Relaxed structures: C2/m As2Te3(201) on Immm K2PtS2(001)

2 cells of As2Te3(201) on 4 of K2PtS2(001), with [010] along [110]; the film is strained by +1.7% and −3.3% in the plane and +1.7% along its normal. The learned potential PET-MAD placed the film on the substrate, for up to three pairs of terminations. DFT then relaxed up to 6 Å on each side of the interface, with the rest of the substrate held and the rest of the film rigid, and the same atoms of each slab alone.

The interface (32 As, 40 K, 20 Pt, 40 S and 48 Te atoms), relaxed in r2SCAN+rVV10:
180
Lattice="3.6101 7.0572 0 -10.8304 7.0572 0 0 0 60.48" pbc="T T F"
K -5.413 3.534 7.421
K -1.803 3.534 7.421
K 1.807 3.534 7.421
K -5.413 10.591 7.421
S -0.004 1.531 8.944
S -7.224 5.529 8.947
S -3.614 5.529 8.947
S -0.004 5.529 8.947
Pt -9.029 7.059 8.939
Pt -5.419 7.059 8.939
Pt -1.809 7.059 8.939
Pt 1.801 7.059 8.939
S -7.224 8.588 8.944
S -3.614 8.588 8.944
S -0.004 8.588 8.944
S -7.224 12.586 8.947
K -1.811 3.529 10.833
K 1.799 3.529 10.833
K -5.421 10.586 10.833
K -1.811 10.586 10.833
K 0.001 0 11.828
K -7.219 7.057 11.828
K -3.609 7.057 11.828
K 0.001 7.057 11.828
S -1.805 1.993 13.648
Pt -3.61 3.529 13.648
Pt 0 3.529 13.648
S -5.415 5.064 13.648
S -1.805 5.064 13.648
S 1.805 5.064 13.648
S -9.025 9.05 13.648
S -5.415 9.05 13.648
S -1.805 9.05 13.648
Pt -7.22 10.586 13.648
Pt -3.61 10.586 13.648
S -5.415 12.121 13.648
K 0 0 15.439
K -7.22 7.057 15.439
K -3.61 7.057 15.439
K 0 7.057 15.439
K -5.415 3.529 16.511
K -1.805 3.529 16.511
K 1.805 3.529 16.511
K -5.415 10.586 16.511
S 0 1.536 18.302
S -7.22 5.522 18.302
S -3.61 5.522 18.302
S 0 5.522 18.302
Pt -9.025 7.057 18.302
Pt -5.415 7.057 18.302
Pt -1.805 7.057 18.302
Pt 1.805 7.057 18.302
S -7.22 8.593 18.302
S -3.61 8.593 18.302
S 0 8.593 18.302
S -7.22 12.579 18.302
K -5.415 3.529 20.093
K -1.805 3.529 20.093
K 1.805 3.529 20.093
K -5.415 10.586 20.093
K 0 0 21.164
K -7.22 7.057 21.164
K -3.61 7.057 21.164
K 0 7.057 21.164
S -1.805 1.993 22.956
Pt -3.61 3.529 22.956
Pt 0 3.529 22.956
S -5.415 5.064 22.956
S -1.805 5.064 22.956
S 1.805 5.064 22.956
S -9.025 9.05 22.956
S -5.415 9.05 22.956
S -1.805 9.05 22.956
Pt -7.22 10.586 22.956
Pt -3.61 10.586 22.956
S -5.415 12.121 22.956
K -3.608 7.045 24.73
K -0.002 0.006 24.797
K 0.005 7.046 24.781
K -7.224 7.059 24.757
K -5.406 3.531 25.742
K -1.787 3.521 25.83
K 1.794 3.527 25.821
K -5.428 10.591 25.778
S -3.619 8.564 27.512
S -7.232 5.536 27.604
S -3.59 5.539 27.567
Pt -5.418 7.045 27.594
Pt -1.798 7.062 27.606
S -7.229 8.566 27.595
S 0.031 8.566 27.624
S -0.01 1.519 27.693
S -0.007 5.525 27.672
Pt 1.809 7.038 27.674
Pt -9.032 7.053 27.652
S -7.219 12.582 27.653
K -1.784 10.543 28.986
K -5.428 10.531 29.178
K -9.014 10.596 29.347
K -1.848 3.584 29.467
Te -5.226 5.778 31.478
Te -3.372 9.14 31.582
Te -5.613 12.546 32.023
Te -7.369 8.959 32.058
Te -0.624 1.736 32.701
Te 1.117 5.25 32.695
As -3.27 4.783 32.877
As -1.364 8.28 32.988
As -3.424 11.488 33.284
As -5.221 7.941 33.458
As -7.164 11.111 33.857
As -8.986 7.592 33.977
As -0.178 3.722 34.506
As 1.63 7.259 34.515
Te -4.606 3.298 34.667
Te -2.782 6.767 34.706
Te -6.824 6.498 35.245
Te -5.017 10.072 35.213
Te -8.957 9.756 35.799
Te -7.165 13.277 35.792
Te -1.942 2.308 37.239
Te -0.136 5.836 37.239
Te -4.102 5.462 37.877
Te -2.296 8.991 37.877
As 0.169 1.309 38.456
As 1.974 4.837 38.456
Te -6.427 8.773 38.631
Te -4.622 12.302 38.631
As -1.886 4.469 39.158
As -0.081 7.998 39.158
As -5.657 4.012 39.755
As -3.852 7.54 39.755
Te 0.698 3.233 40.27
Te 2.503 6.762 40.27
As -7.718 7.18 40.437
As -5.913 10.708 40.437
Te -3.446 3.014 41.035
Te -1.641 6.543 41.035
Te -5.626 6.168 41.68
Te -3.821 9.697 41.68
Te -7.656 9.229 43.016
Te -5.851 12.757 43.016
Te -0.791 1.797 43.655
Te 1.015 5.325 43.655
As -5.545 8.229 44.233
As -3.74 11.758 44.233
Te -3.116 5.108 44.408
Te -1.311 8.637 44.408
As -9.406 7.861 44.936
As -7.601 11.39 44.936
As -0.541 3.875 45.532
As 1.264 7.404 45.532
Te -6.821 6.625 46.048
Te -5.016 10.154 46.048
As -4.407 3.515 46.214
As -2.602 7.043 46.214
Te -9.16 9.935 46.812
Te -7.355 13.463 46.812
Te -2.315 2.503 47.457
Te -0.51 6.031 47.457
Te -4.315 5.676 48.818
Te -2.51 9.204 48.818
Te -6.481 8.887 49.406
Te -4.676 12.416 49.406
Te 0.218 1.634 50.084
As -2.264 4.662 50.119
Te 2.023 5.162 50.084
As -0.459 8.191 50.119
As -6.146 4.338 50.709
As -4.34 7.867 50.709
As -8.068 7.474 51.316
As -6.263 11.003 51.316
As 0.737 3.609 51.84
As 2.543 7.138 51.84
Te -3.531 3.095 51.911
Te -1.726 6.624 51.911
Te -5.904 6.452 52.603
Te -4.099 9.98 52.603
Te -8.073 9.678 53.167
Te -6.267 13.206 53.167

The strained slab of C2/m As2Te3(201) alone (32 As and 48 Te atoms), relaxed in r2SCAN+rVV10:
80
Lattice="3.6101 7.0572 0 -10.8304 7.0572 0 0 0 35.84" pbc="T T F"
Te -5.279 5.719 7.008
Te -3.475 9.248 7.007
Te -7.472 8.989 7.643
Te -5.667 12.518 7.643
Te -0.678 1.716 8.423
As -3.296 4.745 8.361
Te 1.127 5.245 8.423
As -1.492 8.275 8.361
As -5.274 7.934 8.86
As -3.47 11.463 8.86
As -8.988 7.553 9.526
As -7.183 11.082 9.526
Te -4.633 3.225 10.123
Te -2.828 6.753 10.123
As -0.168 3.694 10.216
As 1.637 7.223 10.216
Te -6.787 6.477 10.769
Te -4.982 10.006 10.769
Te -8.934 9.706 11.461
Te -7.129 13.235 11.461
Te -1.969 2.301 12.822
Te -0.164 5.83 12.822
Te -4.129 5.455 13.46
Te -2.324 8.984 13.46
As 0.142 1.302 14.039
As 1.947 4.83 14.039
Te -6.455 8.766 14.213
Te -4.65 12.295 14.213
As -1.914 4.462 14.741
As -0.109 7.991 14.741
As -5.684 4.005 15.338
As -3.879 7.534 15.338
Te 0.671 3.226 15.853
Te 2.476 6.755 15.853
As -7.745 7.173 16.019
As -5.94 10.701 16.019
Te -3.473 3.007 16.618
Te -1.668 6.536 16.618
Te -5.653 6.161 17.263
Te -3.848 9.69 17.263
Te -7.683 9.222 18.599
Te -5.878 12.75 18.599
Te -0.818 1.79 19.238
Te 0.987 5.319 19.238
As -5.572 8.223 19.816
As -3.767 11.751 19.816
Te -3.144 5.101 19.991
Te -1.339 8.63 19.991
As -9.433 7.854 20.518
As -7.628 11.383 20.518
As -0.568 3.868 21.115
As 1.237 7.397 21.115
Te -6.848 6.618 21.631
Te -5.043 10.147 21.631
As -4.434 3.508 21.797
As -2.629 7.036 21.797
Te -9.187 9.928 22.395
Te -7.382 13.456 22.395
Te -2.342 2.496 23.04
Te -0.537 6.024 23.04
Te -4.343 5.669 24.401
Te -2.537 9.197 24.401
Te -6.508 8.88 24.989
Te -4.703 12.409 24.989
Te 0.19 1.627 25.667
As -2.291 4.655 25.702
Te 1.995 5.155 25.667
As -0.486 8.184 25.702
As -6.173 4.331 26.292
As -4.368 7.86 26.292
As -8.096 7.467 26.899
As -6.291 10.996 26.899
As 0.71 3.602 27.422
As 2.515 7.131 27.422
Te -3.559 3.088 27.494
Te -1.753 6.617 27.494
Te -5.932 6.445 28.186
Te -4.127 9.973 28.186
Te -8.1 9.671 28.75
Te -6.295 13.199 28.75
